Relaxed point defects in Bi2Mo3O12 (P21/c)

Each is one defect in a periodic cell, named by the atoms that it adds and removes. Nearby atoms may have rearranged, and its site needn't be the most stable one. Unless it was free, the lattice is the bulk crystal's, which may come from another functional.

Au in place of one Bi atom (AuBi15Mo24O96, charge +3, atomic moments summing to 0.8 μB), loosely relaxed in r2SCAN:
136
Lattice="4.9268 0 -10.8833 7.7082 -11.4661 -0.0292 -7.7082 -11.4661 0.0292" pbc="T T T"
O 2.572 -6.452 -10.554
O 2.499 -17.874 -10.539
O 9.382 -14.794 -10.1
O -1.715 -12.096 -10.113
O 5.485 -12.135 -10.143
Mo 4.216 -10.202 -10.054
O 2.843 -9.157 -10.128
O 5.541 -9.094 -10.134
O 10.334 -9.03 -10.053
Bi 3.899 -4.159 -10.082
Mo 4.103 -21.449 -10.033
O 5.506 -20.351 -10.015
O 1.688 -14.869 -10.021
O 9.573 -11.856 -9.988
Bi 3.81 -15.804 -9.907
O 2.159 -11.861 -9.821
Mo -0.011 -15.546 -9.662
Mo 7.67 -15.512 -9.706
O 5.927 -14.931 -9.336
O 5.933 -3.494 -9.285
O 5.426 -17.638 -9.234
O 5.472 -6.467 -9.197
Mo 9.6 -13.014 -8.785
O 3.604 -2.341 -8.797
O 4.198 -22.473 -8.617
O 3.61 -13.907 -8.639
O 7.884 -13.665 -8.587
O 0.19 -13.628 -8.565
Mo 1.949 -13.026 -8.611
O 0.329 -5.235 -8.485
O 0.328 -16.706 -8.448
O 4.301 -10.877 -8.301
Bi 1.97 -7.064 -8.35
Bi 1.785 -18.788 -8.229
Bi 5.654 -12.986 -8.128
Bi -2.002 -12.946 -8.119
O 3.222 -5.185 -8.057
O 3.151 -16.671 -7.998
O 3.915 -19.528 -7.759
O 7.145 -10.954 -7.824
Mo 5.314 -18.469 -7.67
O 7.343 -8 -7.694
Mo 5.585 -7.294 -7.67
O -0.793 -10.782 -7.631
O 3.85 -8.073 -7.623
O 9.713 -12.113 -7.2
O 1.5 -9.318 -7.209
O -0.91 -8.01 -7.224
O 2.072 -12.123 -7.095
O 9.326 -9.293 -6.883
Mo 7.464 -9.815 -6.595
Mo -0.096 -9.653 -6.553
O 5.509 -6.087 -6.493
Au 3.091 -22.069 -6.363
O 1.857 -14.783 -6.383
Bi 3.671 -10.021 -6.357
O 5.015 -17.418 -6.345
Mo 3.203 -15.873 -6.264
O 5.738 -9.129 -6.278
O 1.782 -6.256 -6.261
Mo 3.235 -4.394 -6.328
O 1.897 -3.306 -6.303
O 4.606 -3.334 -6.273
O 1.861 -17.91 -6.144
O 4.551 -14.797 -6.126
O -3.225 -12.036 -5.84
O 4.888 -12.091 -5.709
O -3.489 -9.155 -5.429
O 7.721 -10.815 -5.172
O -2.281 -9.517 -5.237
O -0.927 -13.488 -5.061
O 0.2 -10.687 -5.134
O 0.354 -8.097 -4.802
O 0.136 -19.523 -4.709
Bi 1.286 -12.824 -4.726
O 3.261 -5.143 -4.652
O 6.913 -13.833 -4.644
O 3.075 -8.126 -4.645
Mo 1.738 -7.037 -4.602
Mo 0.992 -18.042 -4.543
O 2.918 -16.434 -4.524
Mo -2.593 -13.043 -4.47
Bi 1.333 -1.474 -4.526
O -0.443 -5.408 -4.445
O -0.306 -16.761 -4.278
Mo 5.184 -13.128 -4.299
O -4.247 -13.74 -3.868
O 3.422 -13.611 -3.844
O 2.892 -10.754 -3.751
O -4.91 -10.682 -3.617
O 1.034 -14.71 -3.285
O -2.224 -11.894 -3.266
Mo -0.56 -4.204 -3.271
O 1.146 -3.376 -3.31
O 5.38 -15.004 -3.204
O -2.147 -14.886 -3.172
O 5.565 -11.998 -3.073
O 1.777 -18.161 -2.982
O 1.757 -6.26 -2.903
Mo -0.517 -15.503 -2.842
Bi -0.785 -9.863 -2.83
O 0.678 -12.023 -2.713
Bi 6.945 -9.981 -2.712
Bi 3.305 -15.507 -2.611
Bi 3.152 -4.208 -2.64
O 0.735 -0.616 -2.538
O 4.539 -17.696 -2.298
O 1.329 -8.971 -2.286
O 4.669 -6.294 -2.325
Mo 2.952 -9.91 -2.226
O -2.968 -9.253 -2.204
O 4.737 -9.337 -2.172
Mo -4.707 -9.975 -2.059
O 1.293 -20.652 -1.957
O -0.443 -5.025 -1.736
O -1.003 -7.921 -1.618
O -0.992 -19.49 -1.454
O -0.398 -16.61 -1.532
O -0.492 -14.007 -1.211
Mo 4.948 -7.45 -1.096
Mo -2.753 -7.435 -1.127
Mo 0.758 -12.739 -1.021
O -4.758 -11.283 -0.981
O 2.593 -11.082 -1.04
O -5.426 -13.985 -0.862
O 2.172 -13.716 -0.916
O -0.688 -10.916 -0.908
Bi 1.11 -7.173 -0.898
Mo 0.947 -1.405 -0.87
O 3.205 -8.068 -0.777
Bi 1.114 -18.811 -0.715
O 6.938 -10.899 -0.742
O -0.465 -2.44 -0.745
O -4.435 -8.129 -0.645
O 2.459 -16.452 -0.272
O 2.429 -5.088 -0.222
